Relaxed point defects in Cd3Zn2HgSe4Te2 (P-4m2)

Each is one defect in a periodic cell, named by the atoms that it adds and removes. Nearby atoms may have rearranged, and its site needn't be the most stable one. Unless it was free, the lattice is the bulk crystal's, which may come from another functional.

One Cd vacancy (Cd23Hg8Se32Te16Zn16), relaxed in r2SCAN+rVV10:
95
Lattice="8.6035 8.6035 0 -8.6035 8.6035 0 0 17.207 18.3201" pbc="T T T"
Cd -4.291 4.312 0.02
Cd -0.01 8.594 0.02
Cd 4.312 8.594 0.02
Cd -0.01 12.915 0.02
Cd 0.014 0.141 0.123
Cd 0.014 4.16 0.123
Cd -4.316 8.745 0.123
Cd -4.316 12.764 0.123
Se 0.009 6.435 1.528
Se 4.293 6.435 1.528
Se -4.31 6.47 1.528
Se -0.024 10.754 1.546
Se 4.325 10.754 1.546
Se 0.009 15.074 1.528
Se 0.259 2.151 1.734
Se -4.561 10.754 1.734
Cd -2.151 6.453 3.044
Cd -2.283 10.754 2.954
Cd 2.151 10.754 3.041
Cd 6.585 10.754 2.954
Cd -2.151 15.056 3.044
Cd 2.151 6.352 3.095
Cd 2.151 15.157 3.095
Se -6.453 12.733 4.466
Se 2.151 17.379 4.466
Se -2.172 8.619 4.593
Se 2.151 8.588 4.588
Se -2.172 12.89 4.593
Se 2.151 12.921 4.588
Se 6.474 12.89 4.593
Se -2.13 17.222 4.593
Zn -0.018 8.598 5.826
Zn -4.411 12.897 5.764
Zn -0.018 12.911 5.826
Zn 4.319 12.911 5.826
Zn -4.284 17.202 5.826
Zn 0.109 17.215 5.764
Zn 4.193 17.215 5.764
Zn 0.109 21.501 5.764
Te -4.307 15.039 7.348
Te 0.005 15.074 7.348
Te 4.296 15.074 7.348
Te 0.005 23.642 7.348
Te -0.007 10.754 7.367
Te -4.295 19.358 7.367
Te 0 19.358 7.35
Te 4.302 19.358 7.35
Hg 2.151 10.754 9.138
Hg -6.453 15.058 9.13
Hg -2.151 15.056 9.118
Hg 2.151 15.054 9.13
Hg 6.453 15.056 9.118
Hg -2.127 19.358 9.141
Hg 2.151 19.358 9.119
Hg 6.429 19.358 9.141
Te -2.151 12.912 10.926
Te 2.151 12.905 10.93
Te -6.453 17.208 10.93
Te -2.15 17.201 10.926
Te 2.151 17.206 10.925
Te 6.452 17.201 10.926
Te -2.15 21.515 10.926
Te 2.151 21.51 10.925
Zn -0.004 12.913 12.457
Zn -4.298 17.199 12.457
Zn 0.001 17.206 12.457
Zn 4.301 17.206 12.457
Zn -4.298 21.517 12.457
Zn 0.001 21.51 12.457
Zn 4.301 21.51 12.457
Zn -0.004 25.802 12.457
Se -0.003 15.057 13.729
Se -4.296 19.358 13.714
Se 0.005 19.358 13.717
Se 4.297 19.358 13.717
Se -4.299 23.66 13.729
Se -0.003 23.659 13.729
Se 4.304 23.659 13.729
Se -0.006 27.961 13.714
Cd -2.146 19.358 15.296
Cd 2.151 19.358 15.317
Cd 2.151 23.635 15.307
Cd -6.453 23.684 15.307
Cd -2.151 23.66 15.318
Cd 6.453 23.66 15.318
Cd -2.156 27.961 15.296
Cd 2.151 27.961 15.278
Se -2.118 21.5 16.824
Se 2.151 21.504 16.829
Se -6.453 25.815 16.829
Se -2.184 25.819 16.824
Se 2.151 25.812 16.797
Se 6.486 25.819 16.824
Se -2.184 30.104 16.824
Se 2.151 30.111 16.797
